Relaxed structures: Im-3m Li(110) on Pm-3m PrB6(111)

10 cells of Li(110) on 3 of PrB6(111), with [1-13] along [10-1]; the film is strained by +3.1% and +1.0% in the plane and −1.8% along its normal. The learned potential PET-MAD placed the film on the substrate, for up to three pairs of terminations. DFT then relaxed up to 6 Å on each side of the interface, with the rest of the substrate held and the rest of the film rigid, and the same atoms of each slab alone.

The interface (B90Li50Pr15), relaxed in r2SCAN+rVV10:
155
Lattice="5.8479 0 0 -2.9239 15.1933 0 0 0 35.84" pbc="T T F"
B 0.807 0.465 6.984
B 5.043 0.464 6.99
B 2.927 4.136 6.986
B 2.119 5.528 6.99
B 3.731 5.529 6.984
B 0.003 9.2 6.986
B -0.805 10.592 6.99
B 0.807 10.594 6.984
B 2.927 14.265 6.986
Pr -0.007 3.375 7.396
Pr 2.917 8.44 7.396
Pr -0.007 13.504 7.396
B 2.065 1.194 7.722
B 3.784 1.193 7.723
B 2.924 2.679 7.718
B -0.859 6.258 7.722
B 0.861 6.257 7.723
B 0.001 7.743 7.718
B -2.063 11.322 7.723
B 2.065 11.323 7.722
B 2.924 12.808 7.718
B 2.924 0.69 9.204
B 2.056 2.191 9.201
B 3.789 2.19 9.203
B -0.001 5.754 9.204
B -0.868 7.255 9.201
B 0.865 7.254 9.203
B 2.924 10.819 9.204
B -2.059 12.319 9.203
B 2.056 12.32 9.201
Pr 2.926 5.059 9.759
Pr 0.002 10.124 9.759
Pr -2.922 15.188 9.759
B 0.877 2.871 10.177
B 4.968 2.872 10.179
B -0.003 4.393 10.18
B 2.044 7.936 10.179
B 3.801 7.936 10.177
B 2.921 9.458 10.18
B -0.88 13 10.179
B 0.877 13 10.177
B -0.003 14.522 10.18
B 0.001 2.368 11.621
B 0.873 3.881 11.62
B 4.973 3.882 11.621
B 2.925 7.433 11.621
B 2.049 8.946 11.621
B 3.797 8.946 11.62
B 0.001 12.497 11.621
B -0.875 14.011 11.621
B 0.873 14.01 11.62
Pr 2.924 1.688 12.134
Pr 0 6.753 12.134
Pr 2.924 11.817 12.134
B -0.003 1.013 12.581
B 2.045 4.559 12.587
B 3.8 4.558 12.588
B 2.922 6.079 12.589
B -0.877 9.624 12.588
B 0.878 9.623 12.588
B 0 11.144 12.588
B -2.049 14.686 12.582
B 2.046 14.686 12.582
B 0.876 0.506 14.008
B 4.966 0.505 14.01
B 2.924 4.045 14.017
B 2.044 5.569 14.021
B 3.802 5.568 14.019
B 0.003 9.111 14.019
B -0.875 10.637 14.02
B 0.883 10.637 14.017
B 2.925 14.176 14.011
Pr 0.006 3.366 14.585
Pr 2.938 8.432 14.589
Pr 0 13.494 14.645
B 2.042 1.179 14.975
B 3.796 1.172 14.982
B 2.918 2.691 14.975
B -0.88 6.247 14.984
B 0.878 6.24 14.994
B -0.006 7.758 14.981
B -2.04 11.313 14.99
B 2.052 11.318 14.983
B 2.929 12.832 14.982
B 2.913 0.648 16.426
B 2.032 2.192 16.422
B 3.797 2.185 16.427
B -0.002 5.727 16.435
B -0.889 7.26 16.435
B 0.879 7.254 16.436
B 2.93 10.804 16.43
B -2.027 12.332 16.433
B 2.037 12.337 16.431
Pr 5.842 0.015 16.723
Pr 2.974 5.027 16.777
Pr 0.058 10.092 16.76
B 5.011 2.887 17.306
B -0.013 4.316 17.292
B 2.094 7.974 17.286
B 2.921 9.396 17.296
B 0.84 2.877 17.366
B 3.767 7.95 17.38
B -0.836 13.008 17.39
B 0.857 13.019 17.403
B -0.011 14.473 17.381
Li 2.807 1.744 18.462
Li -0.181 6.827 18.523
Li 2.912 11.886 18.457
Li -0.212 1.966 19.412
Li 1.014 4.259 19.386
Li 2.618 7.121 19.369
Li 3.961 9.348 19.406
Li -1.435 14.312 19.446
Li 1.295 14.364 19.423
Li 0.038 11.935 19.456
Li 3.84 4.509 20.976
Li 3.062 1.461 21.444
Li 1.538 9.283 21.414
Li 2.45 12.317 21.459
Li 1.238 6.093 21.733
Li -1.394 7.502 21.726
Li 5.795 0.116 21.772
Li -1.028 10.693 21.848
Li 0.581 3.086 22.01
Li -0.27 13.646 22.014
Li 1.596 0.777 24.169
Li 4.812 2.296 24.169
Li 2.18 3.815 24.169
Li -0.451 5.335 24.169
Li 2.765 6.854 24.169
Li 0.134 8.373 24.169
Li 3.35 9.893 24.169
Li 0.718 11.412 24.169
Li -1.913 12.931 24.169
Li 1.303 14.451 24.169
Li 5.84 0.007 26.555
Li 3.209 1.526 26.555
Li 0.577 3.046 26.555
Li 3.794 4.565 26.555
Li 1.162 6.084 26.555
Li 4.378 7.604 26.555
Li 1.747 9.123 26.555
Li -0.885 10.642 26.555
Li 2.332 12.162 26.555
Li -0.3 13.681 26.555
Li 1.596 0.772 28.89
Li 4.813 2.292 28.89
Li 2.181 3.811 28.89
Li -0.451 5.33 28.89
Li 2.766 6.849 28.89
Li 0.134 8.369 28.89
Li 3.35 9.888 28.89
Li 0.719 11.408 28.89
Li -1.913 12.927 28.89
Li 1.304 14.446 28.89

The strained slab of Im-3m Li(110) alone (Li50), relaxed in r2SCAN+rVV10:
50
Lattice="5.8479 0 0 -2.9239 15.1933 0 0 0 23.04" pbc="T T F"
Li 1.604 0.77 6.802
Li 4.821 2.289 6.802
Li 2.189 3.809 6.802
Li -0.443 5.328 6.802
Li 2.774 6.847 6.802
Li 0.142 8.367 6.802
Li 3.358 9.886 6.802
Li 0.727 11.405 6.802
Li -1.905 12.925 6.802
Li 1.312 14.444 6.802
Li -0.001 0.007 9.136
Li 3.216 1.526 9.136
Li 0.584 3.045 9.136
Li 3.801 4.565 9.136
Li 1.169 6.084 9.136
Li -1.463 7.604 9.136
Li 1.754 9.123 9.136
Li -0.878 10.642 9.136
Li 2.339 12.162 9.136
Li -0.293 13.681 9.136
Li 1.604 0.773 11.517
Li 4.821 2.293 11.517
Li 2.189 3.812 11.517
Li -0.443 5.331 11.517
Li 2.774 6.851 11.517
Li 0.142 8.37 11.517
Li 3.359 9.889 11.517
Li 0.727 11.409 11.517
Li -1.905 12.928 11.517
Li 1.312 14.447 11.517
Li 0.001 0.004 13.902
Li 3.218 1.523 13.902
Li 0.586 3.042 13.902
Li 3.802 4.561 13.902
Li 1.171 6.081 13.902
Li -1.461 7.6 13.902
Li 1.756 9.12 13.902
Li -0.876 10.639 13.902
Li 2.34 12.158 13.902
Li -0.291 13.677 13.902
Li 1.605 0.769 16.238
Li 4.821 2.288 16.238
Li 2.19 3.807 16.238
Li -0.442 5.327 16.238
Li 2.775 6.846 16.238
Li 0.143 8.365 16.238
Li 3.359 9.885 16.238
Li 0.728 11.404 16.238
Li -1.904 12.923 16.238
Li 1.312 14.443 16.238
